Relaxed structures: amorphous Sn41Zn36Mg23 oxide

A learned potential made each cell by melting and quenching, and DFT then relaxed it at 0 K.

A cell of the glass, with its volume free (Mg10O59Sn17Zn15), relaxed in r2SCAN+rVV10:
101
Lattice="10.7113 0 0 0 10.7113 0 0 0 10.7113" pbc="T T T"
O 4.936 1.732 0.111
O 0.147 9.651 0.14
O 10.365 3.524 0.235
O 7.804 9.632 0.167
O 10.208 6.921 0.285
O 1.659 1.093 0.801
Mg 6.664 0.569 0.922
Sn 5.432 3.561 0.94
Mg 4.026 6.2 0.89
Zn 7.592 6.043 1.05
Zn 9.314 8.804 1.212
Mg 10.631 5.232 1.4
Sn 3.54 1.212 1.522
Mg 0.457 2.498 1.638
O 5.807 5.448 1.623
O 2.123 8.264 1.801
O 6.789 2.383 2.039
Zn 1.214 10.04 2.03
O 8.733 4.815 2.101
O 8.067 7.638 2.103
O 4.975 10.709 2.101
O 3.96 2.961 2.435
O 1.216 4.048 2.566
O 10.217 9.726 2.733
O 9.671 2.016 2.787
O 3.418 5.83 2.85
O 7.404 10.402 2.818
O 0.111 6.529 2.981
O 2.508 0.319 3.193
O 5.257 8.057 3.333
Sn 8.088 3.346 3.366
Mg 5.67 6.001 3.538
Zn 9.037 6.334 3.545
Sn 1.933 7.089 3.5
Zn 6.074 1.1 3.631
Sn 7.125 8.552 3.634
Mg 4.095 9.668 3.553
Sn 9.12 0.295 3.735
Sn 2.912 4.085 3.862
O 6.449 4.195 4.197
Zn 0.282 4.448 4.354
O 7.45 6.74 4.482
Zn 1.382 1.091 4.584
O 7.79 1.671 4.592
O 2.968 8.415 4.708
O 9.168 4.393 4.815
O 1.512 2.997 4.948
O 5.065 0.145 5.005
O 1.75 5.725 5.034
O 8.585 9.194 4.975
O 4.143 3.317 5.326
O 4.739 5.881 5.277
O 10.313 0.524 5.376
Zn 3.962 1.569 6.044
Sn 4.3 7.589 6.049
Sn 5.745 4.329 6.127
O 6.151 8.441 6.1
O 0.705 8.555 6.169
Mg 7.815 7.353 6.329
Zn 2.197 9.684 6.348
O 2.218 0.852 6.356
Zn 8.632 1.794 6.402
Sn 9.81 9.612 6.583
O 9.703 6.353 6.82
Mg 1.311 2.61 6.936
Sn 8.828 4.534 6.901
Mg 1.089 6.602 6.891
Sn 5.828 10.297 6.904
O 7.907 0.113 7.038
O 7.249 3.173 7
O 10.049 2.932 7.102
O 7.065 5.721 7.134
O 3.952 9.318 7.156
O 5.193 1.372 7.527
O 3.158 6.864 7.599
O 1.57 4.551 7.925
O 4.862 4.478 8.001
O 8.653 8.485 7.961
O 10.175 10.641 8.384
O 0.59 7.49 8.667
Zn 6.131 2.4 8.826
O 6.2 9.729 8.827
O 1.446 2.003 8.851
O 9.26 4.764 8.915
Sn 3.189 5.198 8.884
Zn 3.912 8.432 8.93
Mg 6.28 5.562 9.017
Sn 9.463 6.803 8.996
Sn 8.183 10.392 9.048
Zn 0.299 3.631 9.134
Sn 1.12 0.261 9.61
O 2.481 9.467 9.725
O 7.743 1.47 9.864
O 7.649 6.717 9.918
O 4.958 7.144 9.939
O 6.723 3.905 10.094
Zn 6.494 8.296 10.189
Zn 8.558 3.287 10.318
O 2.384 6.312 10.454
Sn 1.263 7.923 10.536
O 3.937 4.424 10.599

A cell of the glass, with its volume free (Mg9O58Sn17Zn15), relaxed in r2SCAN+rVV10:
99
Lattice="10.5431 0 0 0 10.5431 0 0 0 10.5431" pbc="T T T"
O 0.167 1.766 0.09
O 9.019 5.091 0.127
O 7.889 2.79 0.152
O 1.632 9.855 0.344
O 3.577 4.997 0.513
O 4.769 7.943 0.502
Zn 4.432 3.271 0.573
O 4.441 0.302 0.663
O 8.794 10.372 0.672
Zn 7.158 4.81 0.937
O 0.797 4.587 1.092
O 2.301 7.24 1.067
Zn 2.642 0.805 1.213
Sn 7.167 1.156 1.248
O 9.85 7.473 1.53
Sn 8.319 8.705 1.728
Zn 10.093 1.019 1.837
Sn 4.169 6.46 1.814
Mg 0.975 8.511 1.775
O 5.732 2.427 1.919
O 3.059 2.602 1.867
Mg 4.823 9.444 1.851
Mg 9.764 5.575 2.026
O 6.024 5.878 2.192
O 6.663 9.886 2.255
O 8.265 4.525 2.738
Sn 1.815 3.92 2.774
O 0.537 10.231 2.793
O 8.363 1.384 2.867
O 0.446 2.467 3.131
O 4.111 8.116 3.056
O 3.467 0.338 3.234
O 3.237 5.293 3.287
Sn 4.62 2.006 3.573
Zn 9.118 3.069 3.635
O 0.406 5.178 3.62
O 8.694 8.818 3.665
O 1.224 7.985 3.812
Mg 6.803 5.229 3.876
Zn 1.673 1.21 3.957
Zn 2.847 9.157 4.212
Mg 7.527 10.398 4.171
O 2.938 2.966 4.512
O 5.57 3.607 4.552
Zn 5.197 7.983 4.595
Sn 10.403 9.412 4.557
O 5.946 0.98 4.788
O 5.427 6.164 5.044
Sn 0.777 6.45 5.059
Sn 3.979 4.802 5.175
O 1.512 10.39 5.288
O 9.186 0.233 5.372
O 8.06 5.912 5.365
O 6.693 8.878 5.423
O 8.824 2.986 5.631
Mg 6.738 2.54 5.806
O 2.628 6.337 5.884
O 3.965 9.048 5.875
O 10.341 7.963 6.061
Mg 5.566 10.281 6.363
O 0.246 5.126 6.511
Sn 7.24 7.331 6.599
Sn 8.826 4.689 6.818
Zn 2.7 10.389 6.777
Sn 9.516 1.389 6.933
O 3.678 4.18 7.123
O 4.228 0.999 7.291
O 7.42 1.267 7.28
O 6.823 3.924 7.341
Mg 3.712 7.68 7.259
O 0.94 1.64 7.491
Zn 1.96 5.292 7.52
O 5.477 6.781 7.562
Mg 2.762 2.583 7.885
O 8.456 6.333 7.932
Zn 0.346 8.146 7.89
O 7.109 8.725 8.103
O 1.827 9.375 8.207
O 9.194 3.138 8.315
Zn 5.229 4.853 8.257
O 9.743 10.401 8.387
Sn 7.109 2.543 8.847
O 2.93 6.657 8.752
O 4.504 9.113 8.755
O 1.347 4.177 9.076
Sn 0.97 0.413 9.268
Sn 4.598 0.578 9.275
O 5.12 2.732 9.344
Zn 8.124 9.847 9.299
O 0.371 7.003 9.401
O 2.722 1.431 9.498
Sn 5.929 7.561 9.45
O 6.662 0.624 9.774
Zn 9.051 6.786 9.774
O 6.143 5.549 9.851
Zn 2.921 8.531 9.953
Sn 10.171 3.583 10.096
Sn 1.86 5.809 10.265
O 7.645 7.971 10.525

A cell of the glass, with its volume free (Mg10O59Sn17Zn15), relaxed in r2SCAN+rVV10:
101
Lattice="10.7247 0 0 0 10.7247 0 0 0 10.7247" pbc="T T T"
O 7.42 3.209 0.522
Mg 4.532 6.294 0.608
O 4.729 1.873 0.698
Sn 1.759 4.594 0.8
O 4.428 9.58 0.903
O 7.015 0.551 1.114
Sn 2.085 9.106 1.056
O 8.062 5.948 1.312
O 2.048 2.719 1.399
O 2.373 0.296 1.472
O 3.49 5.022 1.624
O 0.232 5.47 1.598
Zn 9.346 7.61 1.592
O 9.697 1.464 1.784
Sn 6.246 8.856 1.772
O 0.22 9.171 1.962
Mg 4.331 0.371 2.178
Sn 7.712 2.242 2.236
Zn 4.149 3.294 2.227
O 5.515 6.961 2.196
O 2.496 7.849 2.537
O 8.067 8.881 2.523
Sn 6.905 5.313 2.774
O 5.964 3.545 2.88
Zn 9.327 10.439 2.896
Mg 1.642 1.502 2.967
O 8.517 3.841 3.223
Mg 10.049 5.072 3.213
O 5.227 9.672 3.32
O 3.663 1.684 3.472
O 9.842 6.977 3.511
Mg 4.239 7.799 3.502
Sn 0.711 8.233 3.723
O 7.93 1.109 3.865
O 7.056 6.301 4.422
O 9.887 9.419 4.539
Zn 6.472 10.647 4.52
O 0.205 1.653 4.561
Mg 8.384 7.916 4.611
O 1.89 9.669 4.63
O 2.536 3.703 4.74
Mg 8.997 2.648 4.828
O 10.39 4.397 5.06
O 1.38 6.926 5.201
O 4.05 7.077 5.242
Sn 3.886 2.234 5.408
O 7.003 9.034 5.491
Zn 0.358 10.567 5.552
O 5.438 1.057 5.799
Mg 3.112 5.358 5.835
Sn 0.998 3.025 5.866
Zn 7.387 5.219 5.942
Zn 2.746 8.447 5.852
O 7.973 3.456 6.321
Sn 10.72 6.048 6.319
O 8.866 6.653 6.343
O 4.543 3.863 6.448
O 2.342 1.539 6.543
O 8.043 0.726 6.783
Zn 6.634 2.17 6.832
Zn 5.189 7.153 6.759
O 1.41 4.754 7.031
Sn 7.096 9.807 7.288
O 10.543 2.681 7.477
O 6.349 5.793 7.522
O 0.191 10.245 7.537
O 2.807 8.864 7.667
Zn 9.639 0.955 7.814
O 3.625 6.038 7.756
O 5.535 8.699 7.847
O 0.439 7.27 7.929
Mg 2.104 0.028 8.039
Zn 8.827 3.581 8.112
Zn 7.974 6.77 8.198
O 8.407 8.686 8.317
Sn 4.797 4.462 8.414
O 5.987 2.805 8.578
Zn 1.265 3.739 8.725
Sn 2.343 7.23 8.783
Sn 10.347 8.84 9.021
O 8.743 5.215 9.093
O 6.467 -0.001 9.164
O 3.663 0.223 9.268
O 8.627 1.958 9.309
O 3.115 3.413 9.401
O 1.196 1.215 9.618
Sn 4.836 9.329 9.619
O 1.495 5.747 9.885
O 1.472 8.865 9.918
O 5.481 5.153 10.144
Sn 6.494 1.763 10.194
O 3.755 7.646 10.163
O 9.686 10.417 10.157
O 0.103 3.623 10.347
Zn 7.938 9.758 10.319
Zn 7.344 5.043 10.447
Mg 10.156 5.659 10.422
O 9.679 7.564 10.423
Sn 2.936 1.654 10.516
Sn 10.2 1.678 10.581
O 6.565 8.447 10.573

A cell of the glass, with its volume free (Mg9O58Sn17Zn15), relaxed in r2SCAN+rVV10:
99
Lattice="10.6188 0 0 0 10.6188 0 0 0 10.6188" pbc="T T T"
Sn 7.905 10.356 0.029
O 3.167 6.311 0.113
O 5.439 3.949 0.172
Mg 9.715 7.327 0.334
O 0.857 8.33 0.436
Sn 0.506 3.67 0.589
Sn 2.799 1.357 0.836
Sn 5.895 1.923 0.9
Mg 7.495 4.609 0.935
O 8.268 8.547 0.897
Sn 3.67 4.6 0.984
O 9.439 0.6 1.132
Sn 0.524 10.154 1.332
O 5.221 8.224 1.634
O 6.742 0.247 1.711
O 1.04 2.002 1.791
O 9.498 4.053 1.771
O 1.642 4.863 1.905
Mg 1.528 6.952 1.907
O 2.52 10.296 1.941
O 4.257 1.994 2.113
O 7.115 3.035 2.093
O 7.628 6.067 2.24
Zn 9.019 2.201 2.312
Sn 6.994 7.978 2.388
O 10.227 7.08 2.464
Mg 3.77 9.007 2.751
O 4.019 4.548 2.944
O 2.898 7.349 3.147
O 0.173 9.775 3.235
Sn 9.371 5.496 3.326
Zn 7.608 0.456 3.537
Sn 2.088 4.2 3.794
O 7.854 9.162 3.772
Zn 0.693 0.969 3.867
Zn 6.529 3.534 3.924
Mg 4.651 1.285 3.956
O 4.868 9.995 4.042
O 9.368 1.442 4.062
Zn 4.169 6.304 4.085
O 5.931 7.345 4.269
O 0.325 4.896 4.426
Sn 9.759 8.59 4.443
O 6.506 1.693 4.524
O 1.833 2.387 4.475
O 8.124 4.471 4.601
O 8.82 6.856 4.865
O 5.558 4.824 5.175
O 1.948 10.525 5.233
O 2.873 5.188 5.393
O 0.738 7.784 5.416
O 4.183 2.224 5.587
Sn 7.057 6.164 5.605
Sn 5.615 9.052 5.571
Zn 9.48 1.02 6.022
O 9.34 9.711 6.049
Zn 0.997 5.956 6.123
O 3.849 8.271 6.193
Sn 2.432 1.526 6.347
Zn 8.947 3.925 6.288
Zn 6.508 1.783 6.495
Sn 4.21 4.027 6.55
Sn 1.961 8.958 6.47
O 6.611 7.787 6.811
O 5.89 10.552 6.937
O 8.37 2.253 7.048
O 0.508 1.618 7.053
O 10.406 4.835 7.231
O 7.6 5.263 7.315
O 2.601 3.248 7.471
O 3.144 0.133 7.68
O 5.641 3.069 7.737
O 1.975 6.968 7.697
Zn 3.947 7.177 7.794
O 4.622 5.46 7.913
Mg 9.539 9.044 7.879
Mg 0.77 3.371 7.957
O 0.828 9.437 8.043
Zn 9.274 5.557 8.667
Sn 4.855 10.397 8.692
Mg 0.332 0.692 8.792
Sn 6.259 4.657 8.837
Zn 7.152 7.756 8.767
Mg 8.581 2.321 9.026
O 9.079 7.477 8.977
O 9.143 10.595 9.052
O 3.873 8.633 9.219
Zn 1.683 6.286 9.406
O 6.434 9.43 9.523
O 10.509 2.655 9.563
Zn 2.003 9.072 9.562
O 8.063 4.205 9.687
O 6.315 6.402 9.899
O 7.129 1.547 10.01
O 1.515 0.286 10.264
O 4.447 0.958 10.285
O 0.166 5.522 10.263
O 2.538 3.264 10.593
Zn 4.83 7.497 10.558

A cell of the glass, with its volume free (Mg10O59Sn17Zn15), relaxed in r2SCAN+rVV10:
101
Lattice="10.7466 0 0 0 10.7466 0 0 0 10.7466" pbc="T T T"
O 3.669 1.319 0.176
Sn 8.343 3.855 0.372
O 4.485 6.57 0.507
O 4.201 3.94 0.618
O 10.193 4.493 0.577
O 5.208 9.725 0.591
Mg 9.579 8.971 0.673
O 0.724 1.645 0.884
Sn 2.399 2.781 0.967
O 8.723 1.998 1.254
O 9.617 7.211 1.389
Zn 4.608 8.097 1.621
O 7.802 9.93 1.632
O 5.846 1.917 1.718
Mg 5.622 5.488 1.711
Sn 0.316 5.888 1.664
Sn 4.369 0.294 1.885
O 7.501 4.753 1.99
O 0.175 9.646 2.018
O 1.625 4.183 2.243
Zn 8.076 6.704 2.359
O 3.43 9.364 2.421
Zn 0.28 0.731 2.497
O 6.207 7.324 2.456
Sn 7.509 0.974 2.576
O 3.269 1.876 2.741
O 1.651 6.84 2.822
Zn 1.736 8.766 2.9
Zn 4.96 2.954 3.213
O 4.574 4.859 3.239
O 9.986 5.3 3.352
Zn 2.798 5.41 3.422
Mg 6.872 8.897 3.385
O 5.816 10.649 3.427
O 9.158 0.275 3.708
Zn 9.928 9.166 3.69
Mg 8.273 4.326 3.834
Mg 0.409 3.826 3.887
O 0.622 1.877 3.996
O 7.524 2.423 4.008
O 8.555 7.919 4.004
Zn 2.528 1.703 4.594
Zn 0.177 6.646 4.719
O 0.803 8.59 4.71
O 7.134 5.567 4.847
O 2.995 10.638 4.782
O 1.468 5.085 4.967
Zn 5.35 4.99 5.056
O 5.107 2.96 5.191
Mg 4.814 9.925 5.197
Sn 9.814 1.351 5.276
O 9.617 3.382 5.3
O 6.479 8.777 5.44
Sn 7.774 7.237 5.786
Sn 6.757 2.119 5.913
O 9.58 6.24 6.144
Sn 1.944 9.643 6.143
O 3.919 5.394 6.219
O 0.301 0.256 6.361
O 8.257 0.853 6.447
O 2.495 2.588 6.375
O 3.729 8.656 6.433
O 5.595 0.569 6.487
Sn 2.178 4.538 6.72
Mg 6.995 9.952 7.035
O 7.438 3.634 7.085
Sn 9.292 4.452 7.05
Zn 4.131 1.721 7.228
Zn 3.936 7.002 7.285
O 8.593 8.736 7.344
O 0.9 8.641 7.5
O 2.851 0.243 7.628
O 0.42 3.78 7.567
O 7.15 6.434 7.609
Zn 1.329 1.584 7.703
Mg 10.154 9.871 8.057
Mg 6.137 4.65 8.233
O 2.104 5.951 8.194
O 4.796 3.057 8.449
Zn 4.027 9.769 8.457
O 5.914 9.342 8.673
O 9.437 5.501 8.827
O 4.748 5.951 8.766
Sn 8.583 7.301 8.797
O 0.341 0.626 8.967
Sn 1.396 7.665 9.146
O 3.243 8.277 9.396
O 9.311 2.973 9.49
Mg 0.203 4.343 9.515
O 10.271 8.192 9.621
Zn 5.448 7.542 9.697
O 6.693 1.163 9.873
O 2.04 3.734 9.94
O 8.931 10.328 9.989
Sn 3.309 5.373 10.091
O 6.641 4.134 10.158
Sn 9.91 1.312 10.349
Sn 5.322 2.497 10.314
O 7.407 7.904 10.304
Sn 6.931 10.005 10.39
O 1.521 6.319 10.703

A cell of the glass, with its volume free (Mg9O58Sn17Zn15), relaxed in r2SCAN+rVV10:
99
Lattice="10.482 0 0 0 10.482 0 0 0 10.482" pbc="T T T"
O 9.993 2.498 0.017
O 2.333 3.461 0.073
Mg 2.364 7.98 0.059
Zn 6.928 8.194 0.305
O 4.454 1.833 0.419
O 1.454 0.37 0.641
Sn 9.557 6.329 0.596
Zn 7.997 2.862 0.73
O 5.602 4.432 1.14
O 0.595 7.85 1.052
O 3.034 6.253 1.217
O 5.673 7.026 1.245
Sn 5.302 0.119 1.309
O 3.686 9.209 1.32
O 9.364 10.187 1.494
O 8.404 4.73 1.556
Sn 0.077 1.364 1.714
Sn 2.088 4.59 1.697
O 6.6 1.637 1.922
O 8.269 7.266 1.965
O 0.298 5.531 2.136
O 6.602 9.357 2.149
Sn 5.048 2.901 2.265
Sn 6.798 5.756 2.317
Zn 2.464 10.269 2.311
O 8.993 2.419 2.448
O 0.993 3.122 2.628
Mg 4.19 7.658 2.553
O 4.101 1.119 2.841
Zn 1.043 7.356 2.839
Sn 8.446 9.108 2.945
O 3.428 3.883 3.136
Sn 9.682 4.168 3.286
O 1.182 0.663 3.407
Mg 7.635 1.843 3.736
O 6.414 3.582 3.704
O 5.552 6.193 3.894
O 2.595 7.024 3.88
O 10.056 8.14 3.904
Zn 2.489 2.197 4.062
O 8.818 0.209 4.165
O 8.251 5.514 4.244
O 4.225 8.916 4.161
Zn 4.862 0.148 4.429
Zn 3.525 5.48 4.399
O 0.408 5.205 4.741
O 7.4 8.506 4.711
O 9.403 2.925 4.929
Mg 0.005 1.035 4.965
O 6.502 0.944 5.062
Zn 5.635 7.853 5.136
Sn 6.448 4.78 5.348
Sn 9.661 6.841 5.336
O 3.868 1.452 5.491
Mg 2.704 8.358 5.471
O 1.408 2.394 5.795
Sn 7.794 10.088 5.908
O 4.419 4.899 5.95
Sn 0.115 3.914 6.268
O 1.666 10.08 6.257
O 0.922 7.566 6.363
O 9.572 0.4 6.614
Mg 5.6 1.818 6.616
O 6.744 6.337 6.58
O 6.826 3.365 6.692
O 4.376 8.038 6.687
O 8.857 8.295 6.864
O 9.484 5.707 6.998
Sn 2.667 1.176 7.063
Sn 0.159 9.266 7.395
O 6.419 10.374 7.442
Zn 3.531 4.159 7.519
O 1.614 4.622 7.622
Zn 4.978 6.357 7.667
O 4.14 2.375 7.935
O 9.712 3.23 7.948
Zn 1.058 6.542 8.108
Sn 8.033 6.824 8.157
Zn 7.782 3.767 8.304
Zn 9.884 1.4 8.518
Sn 4.842 9.04 8.452
O 1.41 1.787 8.564
O 3.406 10.415 8.562
O 6.33 7.642 8.803
O 4.763 4.851 8.897
O 0.969 8.396 8.977
O 9.291 10.214 9.045
Zn 7.426 0.392 9.132
Sn 0.754 3.647 9.338
O 3.789 7.512 9.31
O 8.066 5.296 9.431
O 7.146 2.319 9.52
Zn 5.269 3.056 9.541
O 0.463 5.571 9.813
O 8.788 7.784 9.881
Mg 2.77 1.324 9.996
O 5.979 9.894 10.035
Mg 4.599 6 10.458
Mg 10.235 9.258 10.463
